Relaxed structures: Cmc21 K2Se3(010) on Fm-3m NaCl(100)

1 cell of K2Se3(010) on 4 of NaCl(100), with [100] along [011]; the film is strained by +3.6% and +3.0% in the plane and −2.0% along its normal. The learned potential PET-MAD placed the film on the substrate, for up to three pairs of terminations. DFT then relaxed up to 6 Å on each side of the interface, with the rest of the substrate held and the rest of the film rigid, and the same atoms of each slab alone.

The interface (28 Cl, 20 K, 28 Na and 30 Se atoms), relaxed in r2SCAN+rVV10:
106
Lattice="7.8509 0 0 0 7.8509 0 0 0 56" pbc="T T F"
Cl 1.966 1.96 6.549
Cl 5.891 1.96 6.549
Cl 1.966 5.886 6.549
Cl 5.891 5.886 6.549
Na 0.003 3.925 6.655
Na 3.929 3.925 6.655
Na 0.003 7.85 6.655
Na 3.929 7.85 6.655
Cl 0.003 -0.001 9.394
Cl 3.928 -0.001 9.394
Na 1.974 1.968 9.362
Na 5.899 1.968 9.362
Cl 0.003 3.925 9.394
Cl 3.928 3.925 9.394
Na 1.974 5.893 9.362
Na 5.899 5.893 9.362
Na 0 0 12.161
Na 3.926 0 12.161
Cl 1.963 1.963 12.161
Cl 5.888 1.963 12.161
Na 0 3.926 12.161
Na 3.926 3.926 12.161
Cl 1.963 5.888 12.161
Cl 5.888 5.888 12.161
Cl 0 0 14.936
Cl 3.926 0 14.936
Na 1.963 1.963 14.936
Na 5.888 1.963 14.936
Cl 0 3.926 14.936
Cl 3.926 3.926 14.936
Na 1.963 5.888 14.936
Na 5.888 5.888 14.936
Na 0 0 17.712
Na 3.926 0 17.712
Cl 1.963 1.963 17.712
Cl 5.888 1.963 17.712
Na 0 3.926 17.712
Na 3.926 3.926 17.712
Cl 1.963 5.888 17.712
Cl 5.888 5.888 17.712
Cl 3.932 3.916 20.42
Cl 7.844 3.916 20.42
Na 1.963 1.931 20.544
Na 5.888 1.914 20.475
Na 1.963 5.908 20.482
Na 5.888 5.921 20.541
Cl 0.007 7.845 20.576
Cl 3.918 7.845 20.576
Na 3.952 3.919 23.044
Na 7.824 3.918 23.043
Cl 5.888 1.971 23.273
Cl 1.963 5.797 23.273
Cl 1.963 2.064 23.396
Cl 5.888 5.802 23.38
Na 0.04 7.809 23.585
Na 3.886 7.809 23.585
K 5.89 2.33 26.242
K 1.962 4.763 26.183
Se 0.085 7.586 26.644
Se 3.844 7.586 26.643
Se 1.964 1.098 27.21
Se 5.889 5.095 28.029
Se 4.008 3.702 28.576
Se 7.77 3.703 28.578
K 5.889 0.613 29.176
K 1.965 6.393 29.37
K 1.964 2.409 30.992
K 5.883 4.637 31.202
Se 4.006 7.592 31.827
Se 7.78 7.588 31.819
Se 5.89 1.119 32.351
Se 1.961 5.045 33.097
Se 0.083 3.66 33.626
Se 3.855 3.664 33.627
K 1.957 0.712 34.248
K 5.888 6.332 34.458
K 5.89 2.409 36.07
K 1.958 4.637 36.28
Se 0.081 7.592 36.905
Se 3.854 7.588 36.897
Se 1.964 1.119 37.429
Se 5.887 5.045 38.176
Se 4.008 3.66 38.704
Se 7.781 3.664 38.705
K 5.882 0.712 39.326
K 1.963 6.332 39.536
K 1.964 2.409 41.148
K 5.883 4.637 41.358
Se 4.006 7.592 41.983
Se 7.78 7.588 41.975
Se 5.89 1.119 42.508
Se 1.961 5.045 43.254
Se 0.083 3.66 43.782
Se 3.855 3.664 43.783
K 1.957 0.712 44.404
K 5.888 6.332 44.614
K 5.883 2.447 46.169
K 1.964 4.56 46.393
Se 0.06 7.588 47.124
Se 3.857 7.585 47.115
Se 1.961 1.117 47.627
Se 5.89 5.024 48.363
Se 7.772 3.642 48.869
Se 4.002 3.652 48.868
K 5.881 0.994 49.413
K 1.959 6.129 49.468

The strained slab of Cmc21 K2Se3(010) alone (20 K and 30 Se atoms), relaxed in r2SCAN+rVV10:
50
Lattice="7.8509 0 0 0 7.8509 0 0 0 38.4" pbc="T T F"
K 5.886 2.204 7.549
K 1.959 4.881 7.601
Se 0.083 7.545 8.133
Se 3.84 7.544 8.134
Se 1.962 1.1 8.597
Se 5.886 5.054 9.415
Se 4.004 3.637 9.907
Se 7.767 3.636 9.909
K 5.888 0.612 10.591
K 1.963 6.367 10.8
K 1.964 2.387 12.386
K 5.883 4.616 12.597
Se 4.006 7.57 13.222
Se 7.78 7.566 13.213
Se 5.89 1.098 13.746
Se 1.961 5.023 14.492
Se 0.083 3.638 15.02
Se 3.855 3.643 15.022
K 1.957 0.69 15.643
K 5.888 6.31 15.852
K 5.89 2.387 17.465
K 1.958 4.616 17.675
Se 0.081 7.57 18.3
Se 3.854 7.566 18.291
Se 1.964 1.098 18.824
Se 5.887 5.023 19.57
Se 4.008 3.638 20.098
Se 7.781 3.643 20.1
K 5.882 0.69 20.721
K 1.963 6.31 20.931
K 1.964 2.387 22.543
K 5.883 4.616 22.753
Se 4.006 7.57 23.378
Se 7.78 7.566 23.37
Se 5.89 1.098 23.902
Se 1.961 5.023 24.648
Se 0.083 3.638 25.177
Se 3.855 3.643 25.178
K 1.957 0.69 25.799
K 5.888 6.31 26.009
K 5.883 2.426 27.564
K 1.964 4.539 27.788
Se 0.06 7.566 28.519
Se 3.857 7.564 28.51
Se 1.961 1.096 29.021
Se 5.889 5.002 29.758
Se 4.002 3.63 30.263
Se 7.772 3.62 30.264
K 5.881 0.972 30.808
K 1.959 6.107 30.863

The interface (28 Cl, 20 K, 28 Na and 30 Se atoms), relaxed in r2SCAN+rVV10:
106
Lattice="7.8509 0 0 0 7.8509 0 0 0 57.6" pbc="T T F"
Cl 1.966 1.96 6.844
Cl 5.891 1.96 6.844
Cl 1.966 5.886 6.844
Cl 5.891 5.886 6.844
Na 0.003 3.925 6.95
Na 3.929 3.925 6.95
Na 0.003 7.85 6.95
Na 3.929 7.85 6.95
Cl 0.003 -0.001 9.689
Cl 3.928 -0.001 9.689
Na 1.974 1.968 9.658
Na 5.899 1.968 9.658
Cl 0.003 3.925 9.689
Cl 3.928 3.925 9.689
Na 1.974 5.893 9.658
Na 5.899 5.893 9.658
Na 0 0 12.456
Na 3.926 0 12.456
Cl 1.963 1.963 12.456
Cl 5.888 1.963 12.456
Na 0 3.926 12.456
Na 3.926 3.926 12.456
Cl 1.963 5.888 12.456
Cl 5.888 5.888 12.456
Cl 0 0 15.232
Cl 3.926 0 15.232
Na 1.963 1.963 15.232
Na 5.888 1.963 15.232
Cl 0 3.926 15.232
Cl 3.926 3.926 15.232
Na 1.963 5.888 15.232
Na 5.888 5.888 15.232
Na 0 0 18.008
Na 3.926 0 18.008
Cl 1.963 1.963 18.008
Cl 5.888 1.963 18.008
Na 0 3.926 18.008
Na 3.926 3.926 18.008
Cl 1.963 5.888 18.008
Cl 5.888 5.888 18.008
Cl 7.839 0.001 20.717
Cl 3.956 7.841 20.726
Na 1.971 1.964 20.844
Na 5.904 1.985 20.799
Cl 0.01 3.921 20.849
Cl 3.938 3.93 20.832
Na 1.96 5.878 20.758
Na 5.912 5.859 20.845
Na 7.835 0.029 23.399
Cl 1.904 6.02 23.43
Na 3.975 7.831 23.398
Cl 5.929 1.912 23.543
Cl 2.026 1.847 23.679
Na 3.966 3.856 23.662
Na 0.067 3.889 23.843
Cl 5.894 5.943 23.886
Se 2.888 4.702 26.234
Se 0.729 3.834 26.788
K 2.391 0.941 26.984
Se 4.591 3.294 27.054
K 6.256 6.122 27.229
K 6.686 2.417 29.25
K 2.656 4.72 29.38
Se 0.754 7.562 29.752
Se 4.544 7.597 29.787
Se 2.635 1.097 30.288
Se 6.587 5.076 31.194
Se 0.628 3.69 31.726
Se 4.706 3.686 31.725
K 6.58 0.737 32.347
K 2.661 6.357 32.557
K 2.662 2.434 34.169
K 6.581 4.663 34.38
Se 0.627 7.613 34.996
Se 4.704 7.617 35.004
Se 6.588 1.145 35.529
Se 2.66 5.071 36.275
Se 0.781 3.686 36.803
Se 4.553 3.69 36.804
K 2.655 0.737 37.425
K 6.586 6.357 37.635
K 6.588 2.434 39.247
K 2.656 4.663 39.458
Se 0.779 7.617 40.083
Se 4.553 7.613 40.074
Se 2.662 1.145 40.607
Se 6.585 5.071 41.353
Se 0.628 3.69 41.883
Se 4.706 3.686 41.881
K 6.58 0.737 42.504
K 2.661 6.357 42.713
K 2.662 2.434 44.325
K 6.581 4.663 44.536
Se 0.627 7.613 45.153
Se 4.704 7.617 45.161
Se 6.588 1.145 45.685
Se 2.659 5.061 46.483
Se 0.768 3.693 47.041
Se 4.548 3.694 47.043
K 2.662 0.746 47.55
K 6.593 6.336 47.646
K 6.565 2.131 49.238
K 2.652 4.858 49.735
Se 0.719 7.536 50.094
Se 4.604 7.494 50.073
Se 2.678 0.833 50.772

The strained slab of Cmc21 K2Se3(010) alone (20 K and 30 Se atoms), relaxed in r2SCAN+rVV10:
50
Lattice="7.8509 0 0 0 7.8509 0 0 0 38.4" pbc="T T F"
Se 2.706 4.689 6.809
Se 0.741 3.611 7.609
Se 4.627 3.566 7.642
K 2.659 0.96 7.879
K 6.581 6.065 8.37
K 6.621 2.419 9.956
K 2.681 4.712 10.043
Se 0.8 7.607 10.624
Se 4.552 7.612 10.623
Se 2.675 1.146 11.145
Se 6.604 5.075 11.969
Se 0.641 3.691 12.488
Se 4.719 3.687 12.486
K 6.593 0.738 13.109
K 2.673 6.358 13.319
K 2.675 2.435 14.931
K 6.594 4.664 15.141
Se 0.64 7.614 15.758
Se 4.717 7.618 15.766
Se 6.6 1.146 16.29
Se 2.672 5.072 17.036
Se 0.793 3.687 17.564
Se 4.566 3.691 17.566
K 2.668 0.738 18.187
K 6.599 6.358 18.397
K 6.6 2.435 20.009
K 2.668 4.664 20.219
Se 0.792 7.618 20.844
Se 4.565 7.614 20.836
Se 2.675 1.146 21.368
Se 6.598 5.072 22.114
Se 0.641 3.691 22.644
Se 4.719 3.687 22.643
K 6.593 0.738 23.265
K 2.673 6.358 23.475
K 2.675 2.435 25.087
K 6.594 4.664 25.297
Se 0.64 7.614 25.914
Se 4.717 7.618 25.922
Se 6.6 1.146 26.446
Se 2.671 5.062 27.244
Se 0.781 3.694 27.803
Se 4.561 3.695 27.805
K 2.675 0.747 28.311
K 6.606 6.337 28.407
K 6.578 2.132 29.999
K 2.664 4.859 30.496
Se 4.617 7.495 30.835
Se 0.732 7.537 30.856
Se 2.69 0.834 31.534
